Relaxed structures from a DFT study of Ni at the Σ11 (113)[1-10] symmetric tilt grain boundary in fcc Rh

They can include metastable forms and reference structures, such as a clean host or a free molecule. Learned potentials proposed many of the starting structures, and made any amorphous part.

A bicrystal and its third vector (NiRh167, net moment 2.2 μB), relaxed in r2SCAN:
168
Lattice="9.4061 4.4566 0.0005 0 8.9132 0.0011 0 0.0034 27.7252" pbc="T T T"
Rh 1.342 3.239 0
Rh 4.029 3.239 -0.001
Rh 6.717 3.239 0
Rh 2.686 7.696 -0.001
Rh 5.373 7.696 0.001
Rh 8.061 7.695 0
Rh 9.404 12.152 -0.001
Rh 1.342 5.67 1.266
Rh 4.03 5.67 1.267
Rh 6.717 5.67 1.268
Rh 9.404 5.67 1.268
Rh 2.686 10.127 1.269
Rh 5.373 10.126 1.268
Rh 8.06 10.127 1.267
Rh 2.686 3.652 2.325
Rh 5.373 3.652 2.325
Rh 1.342 8.107 2.324
Rh 4.03 8.108 2.325
Rh 6.717 8.109 2.326
Rh 9.404 8.108 2.325
Rh 8.06 12.564 2.325
Rh 1.342 1.629 3.505
Rh 2.686 6.086 3.507
Rh 5.374 6.087 3.508
Rh 8.06 6.086 3.507
Rh 4.03 10.543 3.507
Rh 6.716 10.543 3.508
Rh 9.404 10.542 3.507
Rh 1.342 4.053 4.645
Rh 4.029 4.053 4.643
Rh 6.717 4.054 4.645
Rh 2.686 8.509 4.644
Rh 5.374 8.51 4.646
Rh 8.061 8.51 4.645
Rh 9.404 12.966 4.644
Rh -0.001 2.028 5.787
Rh 2.685 2.028 5.788
Rh 1.342 6.485 5.79
Rh 4.031 6.485 5.79
Rh 6.72 6.486 5.795
Rh 5.37 10.943 5.795
Rh 8.06 10.941 5.79
Rh 2.685 4.461 6.937
Rh 5.374 4.46 6.936
Rh 8.062 4.46 6.933
Rh 1.342 8.918 6.937
Rh 4.028 8.917 6.933
Rh 6.716 8.917 6.936
Rh 9.405 8.917 6.937
Rh 1.342 2.437 8.083
Rh 4.028 2.435 8.08
Rh 2.686 6.892 8.08
Rh 5.374 6.891 8.082
Rh 8.062 6.892 8.081
Rh 6.716 11.347 8.082
Rh 9.404 11.349 8.08
Rh 0.001 0.414 9.225
Rh 1.342 4.873 9.233
Rh 4.028 4.867 9.227
Rh 6.72 4.862 9.228
Rh 2.683 9.327 9.226
Rh 5.37 9.319 9.228
Rh 8.062 9.324 9.227
Rh 0.011 2.841 10.367
Rh 2.673 2.841 10.368
Rh 5.367 2.836 10.36
Rh 1.342 7.294 10.368
Rh 4.027 7.291 10.363
Rh 6.723 7.293 10.362
Rh 8.063 11.748 10.363
Rh 1.342 0.827 11.547
Rh 5.369 5.271 11.542
Rh 8.068 5.278 11.541
Rh 4.023 9.734 11.54
Rh 6.721 9.727 11.542
Rh 0.009 5.258 11.551
Rh 2.675 5.258 11.552
Ni 1.342 3.238 12.583
Rh 4.011 3.25 12.593
Rh 6.712 3.255 12.594
Rh 2.689 7.711 12.6
Rh 5.379 7.711 12.595
Rh 8.079 7.706 12.594
Rh 9.402 12.168 12.6
Rh 0.005 1.25 13.851
Rh 1.342 5.678 13.86
Rh 4.029 5.68 13.857
Rh 6.72 5.686 13.861
Rh 5.371 10.142 13.861
Rh 8.061 10.136 13.857
Rh 2.679 10.163 13.852
Rh 1.342 3.269 15.079
Rh 4.03 3.258 15.123
Rh 6.718 3.257 15.126
Rh 2.687 7.714 15.125
Rh 5.373 7.713 15.127
Rh 8.06 7.715 15.124
Rh 9.403 12.17 15.125
Rh 1.342 0.826 16.165
Rh 0.002 5.275 16.176
Rh 2.682 5.275 16.177
Rh 5.374 5.276 16.183
Rh 8.063 5.275 16.18
Rh 4.027 9.732 16.18
Rh 6.716 9.733 16.183
Rh 0.002 2.843 17.353
Rh 2.682 2.843 17.354
Rh 5.373 2.841 17.36
Rh 1.342 7.297 17.361
Rh 4.029 7.298 17.364
Rh 6.717 7.298 17.361
Rh 8.061 11.754 17.364
Rh 0.001 0.418 18.496
Rh 1.342 4.875 18.498
Rh 4.028 4.875 18.499
Rh 6.718 4.874 18.5
Rh 2.683 9.331 18.498
Rh 5.372 9.331 18.5
Rh 8.062 9.331 18.499
Rh 1.342 2.443 19.639
Rh 4.026 2.443 19.638
Rh 2.686 6.9 19.645
Rh 5.374 6.898 19.645
Rh 8.064 6.9 19.639
Rh 6.716 11.355 19.645
Rh 9.404 11.356 19.645
Rh 2.685 4.468 20.79
Rh 5.373 4.467 20.789
Rh 8.061 4.468 20.789
Rh 1.342 8.924 20.79
Rh 4.029 8.924 20.789
Rh 6.717 8.924 20.789
Rh 9.405 8.924 20.79
Rh 2.685 2.036 21.935
Rh 1.342 6.492 21.935
Rh 4.029 6.491 21.936
Rh 6.718 6.492 21.934
Rh 9.405 6.493 21.935
Rh 5.372 10.948 21.934
Rh 8.061 10.948 21.936
Rh 1.342 4.06 23.08
Rh 4.029 4.06 23.079
Rh 6.717 4.059 23.078
Rh 2.686 8.516 23.08
Rh 5.373 8.516 23.079
Rh 8.061 8.516 23.08
Rh 9.405 12.973 23.08
Rh 1.342 1.637 24.218
Rh 2.686 6.093 24.219
Rh 5.373 6.093 24.219
Rh 8.061 6.093 24.218
Rh 4.029 10.55 24.218
Rh 6.717 10.549 24.219
Rh 9.404 10.55 24.219
Rh 2.686 3.658 25.4
Rh 5.373 3.658 25.399
Rh 1.342 8.115 25.4
Rh 4.03 8.115 25.4
Rh 6.717 8.115 25.4
Rh 9.404 8.115 25.4
Rh 8.06 12.571 25.4
Rh 1.342 5.676 26.457
Rh 4.03 5.676 26.458
Rh 6.717 5.677 26.457
Rh 9.404 5.676 26.457
Rh 2.686 10.133 26.459
Rh 5.373 10.133 26.457
Rh 8.06 10.133 26.458

A bicrystal and its third vector (NiRh71, net moment 2.2 μB), relaxed in r2SCAN:
72
Lattice="4.0312 4.4566 0.0015 -4.0312 4.4566 0.0017 -0.0005 0.0099 27.7025" pbc="T T T"
Rh -1.344 3.239 0
Rh 1.344 3.238 0.002
Rh 0 7.695 0.002
Rh 0 1.212 1.267
Rh -1.344 5.669 1.27
Rh 1.344 5.669 1.269
Rh -2.688 3.65 2.328
Rh 0 3.65 2.327
Rh 2.688 3.65 2.328
Rh -1.345 1.627 3.508
Rh 1.344 1.628 3.509
Rh 0.001 6.084 3.51
Rh -1.344 4.05 4.646
Rh 1.344 4.051 4.648
Rh 0 8.507 4.648
Rh 0 2.026 5.789
Rh -1.343 6.483 5.793
Rh 1.344 6.484 5.804
Rh -2.688 4.46 6.941
Rh 0 4.458 6.938
Rh 2.688 4.459 6.938
Rh -1.342 2.432 8.083
Rh 1.344 2.432 8.085
Rh -0.002 6.889 8.085
Rh 0.002 0.41 9.229
Rh -1.346 4.867 9.232
Rh 1.344 4.861 9.237
Rh 0.009 2.84 10.37
Rh -1.354 7.297 10.373
Rh 1.344 7.293 10.366
Rh -2.688 5.28 11.545
Rh 0.008 5.266 11.547
Rh 2.679 5.266 11.547
Ni 1.343 3.24 12.574
Rh -1.336 3.252 12.588
Rh -0.008 7.709 12.59
Rh 0.006 1.249 13.835
Rh -1.352 5.707 13.838
Rh 1.343 5.679 13.851
Rh -1.343 3.267 15.106
Rh 1.343 3.274 15.063
Rh -0.002 7.724 15.108
Rh -2.688 5.29 16.154
Rh 0.003 5.282 16.159
Rh 2.683 5.282 16.159
Rh 0.003 2.852 17.335
Rh -1.348 7.309 17.339
Rh 1.343 7.306 17.339
Rh 0.001 0.427 18.476
Rh -1.346 4.884 18.479
Rh 1.343 4.884 18.478
Rh -1.341 2.453 19.617
Rh 1.343 2.452 19.622
Rh -0.004 6.909 19.619
Rh -2.688 4.477 20.77
Rh -0.001 4.478 20.769
Rh 2.687 4.478 20.768
Rh -0.001 2.045 21.914
Rh -1.344 6.501 21.917
Rh 1.343 6.502 21.911
Rh -1.345 4.069 23.057
Rh 1.343 4.07 23.058
Rh -0.001 8.526 23.058
Rh -1.345 1.646 24.198
Rh 1.343 1.647 24.198
Rh -0.001 6.103 24.199
Rh -2.688 3.669 25.377
Rh -0.001 3.669 25.376
Rh 2.687 3.669 25.378
Rh -0.001 1.23 26.438
Rh -1.344 5.687 26.441
Rh 1.343 5.687 26.438
